Relaxed structures from a DFT study of (3-dimethylaminopropyl)dimethylindium adsorbed on bare β-Ga2O3(010)

They can include metastable forms and reference structures, such as a clean host or a free molecule. Learned potentials proposed many of the starting structures, and made any amorphous part.

A slab (C7Ga48H18InNO72), relaxed in r2SCAN+rVV10 with the first 40 atoms held:
147
Lattice="11.595 0 0 -2.9132 11.8541 0 0 0 29" pbc="T T F"
O 1.456 0.069 5.014
O 7.253 0.069 5.014
O 1.499 3.641 5.036
O 7.296 3.641 5.036
O 4.134 3.983 5
O 9.931 3.983 5
O -1.263 7.878 5.001
O 4.535 7.878 5.001
O 1.372 8.219 5.035
O 7.17 8.219 5.035
O 1.415 11.791 5.014
O 7.213 11.791 5.014
Ga 1.415 1.8 5.404
Ga 7.213 1.8 5.404
Ga -0.049 4.481 5.366
Ga 5.748 4.481 5.366
Ga 2.92 7.38 5.366
Ga 8.718 7.38 5.366
Ga 1.456 10.06 5.404
Ga 7.253 10.06 5.404
Ga 4.34 0.983 6.488
Ga 10.137 0.983 6.488
Ga 3.006 4.064 6.47
Ga 8.803 4.064 6.47
Ga -0.135 7.796 6.471
Ga 5.663 7.796 6.471
Ga -1.469 10.877 6.488
Ga 4.329 10.877 6.488
O 0.099 5.854 6.574
O 5.896 5.854 6.574
O 2.772 6.006 6.574
O 8.57 6.006 6.574
O 0.068 2.008 6.723
O 5.866 2.008 6.723
O 2.818 2.07 6.684
O 8.616 2.07 6.684
O 0.053 9.79 6.684
O 5.85 9.79 6.684
O 2.803 9.852 6.723
O 8.6 9.852 6.723
O 9.986 4.074 8.041
O 4.286 0.003 8.084
O 10.096 0.028 8.127
O 1.556 3.872 8.134
O 7.358 3.874 8.113
O 4.192 4.062 8.053
O -1.31 7.795 8.052
O 4.479 7.784 8.058
O 1.319 7.99 8.134
O 7.104 7.986 8.115
O -1.421 11.848 8.108
O 4.375 11.847 8.091
Ga 1.315 1.897 8.242
Ga 7.128 1.898 8.249
Ga 0.005 4.92 8.191
Ga 5.811 4.917 8.189
Ga 2.864 6.931 8.195
Ga 8.661 6.955 8.185
Ga 1.548 9.957 8.247
Ga 7.345 9.975 8.246
Ga 3.009 4.003 9.533
Ga 8.796 4.028 9.523
Ga 5.679 7.829 9.537
Ga -0.133 7.85 9.541
Ga 4.322 1.017 9.587
Ga 4.357 10.843 9.606
Ga -1.454 10.862 9.644
Ga 10.093 0.994 9.702
O 5.946 1.848 9.747
O 0.12 1.865 9.736
O 8.558 2.048 9.663
O 2.76 2.057 9.664
O 0.081 5.949 9.686
O 2.843 5.908 9.706
O 5.806 5.914 9.709
O 8.614 5.937 9.683
O 0.101 9.821 9.688
O 5.908 9.796 9.663
O 2.725 10.015 9.745
O 8.546 9.967 9.73
O 10.078 3.994 10.99
O 4.254 3.872 11.094
O 7.313 3.87 11.071
O -1.373 7.879 11.06
O 4.414 7.939 11.054
O 1.371 8.011 11.109
O 7.166 7.962 11.097
O 4.198 0.1 11.22
O 1.473 3.848 11.158
O 4.469 11.766 11.23
O 10.094 0.022 11.284
Ga 1.18 1.887 11.311
Ga 7.177 1.866 11.34
Ga 5.793 4.918 11.3
Ga -0.018 4.997 11.288
Ga 2.887 6.931 11.278
Ga 8.687 6.874 11.305
Ga 1.557 10.008 11.335
Ga 7.388 9.951 11.318
O -1.399 11.817 11.28
Ga 8.761 4.082 12.322
Ga 4.373 1.518 12.36
Ga 2.903 4.165 12.375
Ga -0.039 7.738 12.376
Ga 5.757 7.687 12.365
Ga 4.325 10.386 12.431
Ga -1.486 10.47 12.538
O 8.663 2.277 12.633
O 0.051 1.979 12.833
O 5.984 1.974 12.787
O 2.793 2.305 12.807
O 8.702 5.81 12.775
O 2.891 5.895 12.756
O 0.036 6.005 12.8
O 5.794 5.962 12.778
O 5.85 9.504 12.762
O 0.056 9.567 12.755
O 8.528 9.79 12.776
O 2.693 9.936 12.802
Ga 10.038 1.012 12.89
H -0.5 11.739 14.253
H 5.46 11.819 14.354
C 9.467 0.008 14.493
H 6.92 10.838 14.451
H 10.329 4.433 14.578
H -2.267 11.4 14.555
In 1.161 2.207 14.662
H 1.836 4.907 14.665
C 1.543 0.075 14.9
H 9.006 2.47 14.966
H 3.259 3.918 15.075
C 2.182 4.035 15.226
C 10.523 4.327 15.646
C 9.729 0.642 15.859
C 9.508 2.155 15.883
H -0.199 4.931 15.876
H -1.107 11.522 15.877
N 10.776 2.917 15.995
H 10.758 0.43 16.162
H 9.66 4.713 16.203
H 2.041 4.255 16.285
H 9.099 0.165 16.616
H 8.86 2.461 16.717
C -0.353 2.84 17.388
H 0.596 3.362 17.496
H -0.218 1.799 17.679
H 10.507 3.3 18.062

A slab (C7Ga48H18InNO72), relaxed in r2SCAN+rVV10 with the first 40 atoms held:
147
Lattice="11.595 0 0 -2.9132 11.8541 0 0 0 29" pbc="T T F"
O 1.456 0.069 5.014
O 7.253 0.069 5.014
O 1.499 3.641 5.036
O 7.296 3.641 5.036
O 4.134 3.983 5
O 9.931 3.983 5
O -1.263 7.878 5.001
O 4.535 7.878 5.001
O 1.372 8.219 5.035
O 7.17 8.219 5.035
O 1.415 11.791 5.014
O 7.213 11.791 5.014
Ga 1.415 1.8 5.404
Ga 7.213 1.8 5.404
Ga -0.049 4.481 5.366
Ga 5.748 4.481 5.366
Ga 2.92 7.38 5.366
Ga 8.718 7.38 5.366
Ga 1.456 10.06 5.404
Ga 7.253 10.06 5.404
Ga 4.34 0.983 6.488
Ga 10.137 0.983 6.488
Ga 3.006 4.064 6.47
Ga 8.803 4.064 6.47
Ga -0.135 7.796 6.471
Ga 5.663 7.796 6.471
Ga -1.469 10.877 6.488
Ga 4.329 10.877 6.488
O 0.099 5.854 6.574
O 5.896 5.854 6.574
O 2.772 6.006 6.574
O 8.57 6.006 6.574
O 0.068 2.008 6.723
O 5.866 2.008 6.723
O 2.818 2.07 6.684
O 8.616 2.07 6.684
O 0.053 9.79 6.684
O 5.85 9.79 6.684
O 2.803 9.852 6.723
O 8.6 9.852 6.723
O 4.154 4.076 8.048
O 4.482 7.789 8.04
O 4.301 0.021 8.115
O 10.091 0.005 8.087
O 1.514 3.861 8.138
O 7.358 3.886 8.104
O 9.975 4.088 8.071
O -1.317 7.802 8.075
O 1.304 7.992 8.128
O 7.105 7.989 8.12
O -1.405 11.832 8.097
O 4.373 11.835 8.12
Ga 7.129 1.89 8.236
Ga -0.008 4.949 8.208
Ga 5.787 4.9 8.185
Ga 8.653 6.944 8.192
Ga 2.866 6.954 8.179
Ga 1.547 9.979 8.205
Ga 1.319 1.884 8.263
Ga 7.347 9.956 8.256
Ga 2.954 4.008 9.529
Ga 8.757 4.028 9.542
Ga 5.652 7.824 9.535
Ga -0.115 7.862 9.541
Ga 10.096 1.002 9.608
O 8.554 2.054 9.641
Ga -1.467 10.861 9.63
Ga 4.324 1.031 9.662
O 5.92 1.92 9.694
O 2.751 2.017 9.67
O 2.71 5.925 9.658
O 5.848 5.921 9.678
O -0.034 5.957 9.748
O 8.67 5.966 9.726
O 0.128 9.803 9.688
O 5.896 9.82 9.679
O 2.793 9.935 9.661
Ga 4.374 10.89 9.697
O 0.181 1.721 9.795
O 8.507 10.003 9.765
O 4.203 4.037 10.995
O 4.324 7.847 10.982
O 1.487 3.812 11.055
O 10.021 3.848 11.058
O 7.308 3.914 11.069
O 7.064 7.984 11.073
O 4.278 0.046 11.241
O 9.925 0.097 11.237
O 1.302 8.017 11.198
O -1.449 8.083 11.184
Ga 1.703 10.019 11.154
Ga 6.99 1.921 11.319
Ga -0.034 4.823 11.263
Ga 5.756 4.963 11.3
Ga 2.826 6.843 11.268
Ga 8.586 6.958 11.307
O 4.296 11.83 11.3
Ga 1.358 1.757 11.399
Ga 7.175 10.006 11.35
O -1.315 11.549 11.355
Ga 2.901 4.085 12.334
Ga 5.615 7.759 12.343
Ga -1.623 9.949 12.276
Ga 10.105 1.506 12.404
Ga 8.68 4.16 12.374
Ga -0.097 7.504 12.403
O 5.655 9.569 12.64
O 5.809 2.228 12.662
O 2.796 2.273 12.666
Ga 4.342 1.233 12.762
O 0.151 1.893 12.807
O 8.573 2.349 12.812
O -0.054 5.797 12.786
O 2.782 5.825 12.768
O 8.685 5.898 12.766
O 5.753 6.031 12.769
O 8.318 9.812 12.802
O 2.595 9.926 12.803
Ga 4.286 10.81 12.897
O -0.254 9.129 13.292
H 0.449 11.311 13.899
C 4.033 0.164 14.406
H 7.095 0.887 14.595
In 1.406 9.485 14.556
H 2.13 11.645 14.623
C 4.607 11.738 14.593
H 5.688 11.813 14.737
H 2.673 7.159 14.769
H -1.596 11.177 14.858
H 2.395 1.181 15.336
H -1.98 9.511 15.304
H 4.221 11.158 15.438
C 2.448 7.895 15.545
C 3.358 0.753 15.625
C -1.599 10.459 15.678
H 3.953 1.578 16.024
H 3.375 8.278 15.971
N -0.246 10.283 16.23
H 1.841 7.439 16.323
H -2.276 10.841 16.453
C 0.276 11.569 16.737
H -0.639 8.338 16.916
H 1.252 11.358 17.19
C -0.29 9.293 17.311
H 2.529 0.092 17.53
H 0.707 9.16 17.731
H -0.972 9.612 18.108

The free adsorbate (C7H18InN), relaxed in r2SCAN+rVV10:
27
C7H18InN
In 0.955 -0.48 -0.939
C 1.596 1.272 -2.072
H 2.272 0.975 -2.875
H 2.132 1.978 -1.435
H 0.749 1.791 -2.526
C 2.422 -1.497 0.318
H 3.16 -2.001 -0.309
H 2.96 -0.787 0.949
H 1.961 -2.25 0.959
C -0.942 -1.471 -1.457
C -1.896 -1.23 -0.285
C -1.818 0.206 0.223
N -0.467 0.556 0.718
C -0.217 -0.035 2.035
C -0.299 2.009 0.788
H -1.348 -1.024 -2.369
H -0.823 -2.539 -1.647
H -2.943 -1.421 -0.552
H -1.673 -1.919 0.536
H -2.036 0.885 -0.606
H -2.558 0.4 1.015
H 0.801 0.194 2.348
H -0.319 -1.117 1.987
H -0.92 0.359 2.782
H 0.706 2.243 1.139
H -1.028 2.461 1.475
H -0.427 2.439 -0.204
